Relaxed structures: P42/nmc HfO2(100) on P21/c TaON(100)

3 cells of HfO2(100) on 2 of TaON(100), with [001] along [010]; the film is strained by −2.4% and −3.2% in the plane and +2.6% along its normal. The learned potential PET-MAD placed the film on the substrate, for up to three pairs of terminations. DFT then relaxed up to 6 Å on each side of the interface, with the rest of the substrate held and the rest of the film rigid, and the same atoms of each slab alone.

The interface (33 Hf, 32 N, 98 O and 32 Ta atoms), relaxed in r2SCAN+rVV10:
195
Lattice="5.0313 0 0 0 10.3478 0 0 0 53.76" pbc="T T F"
O 1.169 0.209 7.151
O 1.349 2.797 7.15
O 1.169 5.383 7.151
O 1.349 7.971 7.15
Ta 2.158 1.402 8.293
Ta 0.357 3.987 8.296
Ta 2.158 6.575 8.293
Ta 0.357 9.161 8.296
N 3.767 0.172 8.883
N 3.779 2.757 8.886
N 3.767 5.346 8.883
N 3.779 7.931 8.886
N 1.295 0.059 9.637
N 1.22 2.645 9.638
N 1.295 5.233 9.637
N 1.22 7.819 9.638
Ta 4.754 1.399 10.252
Ta 2.793 3.986 10.25
Ta 4.754 6.573 10.252
Ta 2.793 9.16 10.25
O 3.395 2.288 11.378
O 4.152 4.875 11.377
O 3.395 7.462 11.378
O 4.152 10.049 11.377
O 0.858 1.373 12.031
O 1.659 3.96 12.03
O 0.858 6.547 12.031
O 1.659 9.134 12.03
Ta 2.291 2.242 13.135
Ta 0.225 4.829 13.135
Ta 2.291 7.416 13.135
Ta 0.225 10.003 13.135
N 3.742 0.995 13.866
N 3.805 3.582 13.866
N 3.742 6.169 13.866
N 3.805 8.756 13.866
N 1.29 0.886 14.425
N 1.226 3.473 14.425
N 1.29 6.06 14.425
N 1.226 8.647 14.425
Ta 4.807 2.226 15.156
Ta 2.74 4.813 15.156
Ta 4.807 7.4 15.156
Ta 2.74 9.987 15.156
O 4.168 0.496 16.281
O 3.379 3.083 16.281
O 4.168 5.67 16.281
O 3.379 8.257 16.281
O 0.864 2.208 16.899
O 1.652 4.795 16.899
O 0.864 7.382 16.899
O 1.652 9.969 16.899
Ta 0.225 0.478 18.023
Ta 2.291 3.065 18.023
Ta 0.225 5.652 18.023
Ta 2.291 8.239 18.023
N 3.742 1.818 18.754
N 3.805 4.405 18.754
N 3.742 6.992 18.754
N 3.805 9.579 18.754
N 1.29 1.709 19.313
N 1.226 4.296 19.313
N 1.29 6.883 19.313
N 1.226 9.47 19.313
Ta 2.74 0.463 20.044
Ta 4.807 3.049 20.044
Ta 2.74 5.636 20.044
Ta 4.807 8.223 20.044
O 4.184 1.321 21.144
O 3.356 9.065 21.143
O 3.377 3.913 21.166
O 4.172 6.483 21.169
O 1.643 0.435 21.77
O 0.881 3.024 21.801
O 1.633 5.608 21.817
O 0.85 8.196 21.802
Ta 0.267 1.32 22.886
Ta 2.281 3.922 22.933
Ta 2.261 9.036 22.884
Ta 0.214 6.455 22.966
N 3.806 0.058 23.472
N 3.745 2.623 23.562
N 3.799 5.189 23.641
N 3.707 7.798 23.56
N 1.26 10.331 24.227
N 1.261 2.563 24.292
N 1.265 5.13 24.295
N 1.227 7.736 24.284
Ta 4.702 9.051 24.746
Ta 2.834 1.287 24.819
Ta 4.75 3.891 24.892
Ta 2.685 6.486 25.188
O 3.694 10.299 25.949
O 3.752 2.524 26.079
O 4.103 5.236 26.11
O 3.81 7.974 26.104
O 2.023 6.345 26.88
Hf 3.673 9.194 28.027
O 4.975 0.371 28.088
O 2.428 0.513 28.11
O 2.406 3.73 28.155
O 4.939 3.827 28.159
Hf 3.589 5.399 28.174
Hf 3.646 2.138 28.291
O 4.553 7.272 28.332
O 2.089 8.751 29.335
O 2.12 5.713 29.685
Hf 1.137 0.345 29.788
Hf 1.111 3.843 29.828
Hf 0.821 7.264 29.89
O 2.298 2.107 30.029
O 4.811 2.058 29.98
O 4.636 5.442 30.042
O 4.626 9.131 30
O 2.583 0.272 31.642
O 2.597 3.877 31.747
O 0.131 0.397 31.841
Hf 3.716 2.091 31.772
O 0.125 3.779 31.826
O 0.104 7.282 31.803
O 2.583 7.306 31.758
Hf 3.676 5.553 31.86
Hf 3.729 9.005 31.87
Hf 1.166 0.374 33.63
O 2.248 2.099 33.633
O 4.726 2.099 33.63
Hf 1.166 3.823 33.63
O 2.248 5.548 33.633
O 4.726 5.548 33.63
Hf 1.166 7.272 33.63
O 2.248 8.998 33.633
O 4.726 8.998 33.63
O 0.154 0.366 35.459
O 2.633 0.369 35.461
Hf 3.715 2.094 35.459
O 0.154 3.815 35.459
O 2.633 3.818 35.461
Hf 3.715 5.543 35.459
O 0.154 7.264 35.459
O 2.633 7.267 35.461
Hf 3.715 8.992 35.459
Hf 1.166 0.374 37.288
O 2.248 2.099 37.29
O 4.726 2.099 37.287
Hf 1.166 3.823 37.288
O 2.248 5.548 37.29
O 4.726 5.548 37.287
Hf 1.166 7.272 37.288
O 2.248 8.998 37.29
O 4.726 8.998 37.287
O 0.154 0.366 39.117
O 2.633 0.369 39.118
Hf 3.715 2.094 39.116
O 0.154 3.815 39.117
O 2.633 3.818 39.118
Hf 3.715 5.543 39.116
O 0.154 7.264 39.117
O 2.633 7.267 39.118
Hf 3.715 8.992 39.116
Hf 1.166 0.374 40.945
O 2.248 2.099 40.948
O 4.726 2.099 40.945
Hf 1.166 3.823 40.945
O 2.248 5.548 40.948
O 4.726 5.548 40.945
Hf 1.166 7.272 40.945
O 2.248 8.998 40.948
O 4.726 8.998 40.945
O 2.633 0.374 42.698
Hf 3.657 2.099 42.661
O 2.633 3.824 42.698
Hf 3.657 5.549 42.661
O 2.633 7.273 42.698
Hf 3.657 8.998 42.661
O 0.146 0.374 42.829
O 0.146 3.824 42.829
O 0.146 7.273 42.829
O 4.392 2.098 44.634
O 4.392 5.548 44.634
O 4.392 8.997 44.634
O 1.873 2.098 44.692
O 1.873 5.548 44.692
O 1.873 8.997 44.692
Hf 0.702 0.373 44.923
Hf 0.702 3.822 44.923
Hf 0.702 7.272 44.923
Hf 3.174 2.099 46.252
Hf 3.174 5.548 46.252
Hf 3.174 8.998 46.252
O 4.453 0.374 46.522
O 4.453 3.824 46.522
O 4.453 7.273 46.522
O 2.019 0.374 46.61
O 2.019 3.823 46.61
O 2.019 7.273 46.61

The strained slab of P42/nmc HfO2(100) alone (33 Hf and 66 O atoms), relaxed in r2SCAN+rVV10:
99
Lattice="5.0313 0 0 0 10.3478 0 0 0 32" pbc="T T F"
O 2.004 0.367 6.694
O 2.004 3.816 6.694
O 2.004 7.266 6.694
O 4.442 0.367 6.769
O 4.443 3.816 6.768
O 4.442 7.266 6.769
Hf 3.164 2.092 7.04
Hf 3.164 5.541 7.04
Hf 3.164 8.99 7.04
Hf 0.696 0.367 8.369
Hf 0.696 3.816 8.369
Hf 0.696 7.266 8.369
O 1.87 2.092 8.606
O 4.386 2.092 8.65
O 1.87 5.541 8.606
O 4.386 5.541 8.65
O 1.87 8.99 8.606
O 4.386 8.99 8.65
O 0.128 0.367 10.46
O 0.128 3.816 10.46
O 0.128 7.265 10.46
O 2.616 0.367 10.588
Hf 3.642 2.092 10.618
O 2.616 3.817 10.588
Hf 3.642 5.541 10.618
O 2.615 7.266 10.588
Hf 3.642 8.99 10.618
Hf 1.152 0.367 12.342
O 2.234 2.092 12.344
O 4.712 2.092 12.341
Hf 1.152 3.816 12.342
O 2.234 5.542 12.344
O 4.712 5.542 12.341
Hf 1.152 7.265 12.342
O 2.234 8.991 12.344
O 4.712 8.991 12.341
O 0.141 0.359 14.171
O 2.619 0.362 14.172
Hf 3.701 2.087 14.17
O 0.141 3.808 14.171
O 2.619 3.811 14.172
Hf 3.701 5.536 14.17
O 0.141 7.257 14.171
O 2.619 7.26 14.172
Hf 3.701 8.986 14.17
Hf 1.152 0.367 15.999
O 2.234 2.092 16.002
O 4.712 2.092 15.999
Hf 1.152 3.816 15.999
O 2.234 5.542 16.002
O 4.712 5.542 15.999
Hf 1.152 7.265 15.999
O 2.234 8.991 16.002
O 4.712 8.991 15.999
O 0.141 0.359 17.828
O 2.619 0.362 17.83
Hf 3.701 2.087 17.828
O 0.141 3.808 17.828
O 2.619 3.811 17.83
Hf 3.701 5.536 17.828
O 0.141 7.257 17.828
O 2.619 7.26 17.83
Hf 3.701 8.986 17.828
Hf 1.152 0.367 19.657
O 2.234 2.092 19.659
O 4.712 2.092 19.656
Hf 1.152 3.816 19.657
O 2.234 5.542 19.659
O 4.712 5.542 19.656
Hf 1.152 7.265 19.657
O 2.234 8.991 19.659
O 4.712 8.991 19.656
O 2.62 0.367 21.409
Hf 3.643 2.092 21.373
O 2.62 3.817 21.409
Hf 3.643 5.542 21.373
O 2.62 7.266 21.409
Hf 3.643 8.991 21.373
O 0.132 0.367 21.541
O 0.132 3.817 21.541
O 0.132 7.266 21.541
O 4.378 2.091 23.346
O 4.378 5.541 23.346
O 4.378 8.99 23.346
O 1.859 2.091 23.403
O 1.859 5.541 23.403
O 1.859 8.99 23.403
Hf 0.689 0.366 23.635
Hf 0.689 3.816 23.635
Hf 0.689 7.265 23.635
Hf 3.16 2.092 24.963
Hf 3.16 5.542 24.963
Hf 3.16 8.991 24.963
O 4.439 0.367 25.234
O 4.439 3.817 25.234
O 4.439 7.266 25.234
O 2.005 0.367 25.322
O 2.005 3.816 25.322
O 2.005 7.266 25.322
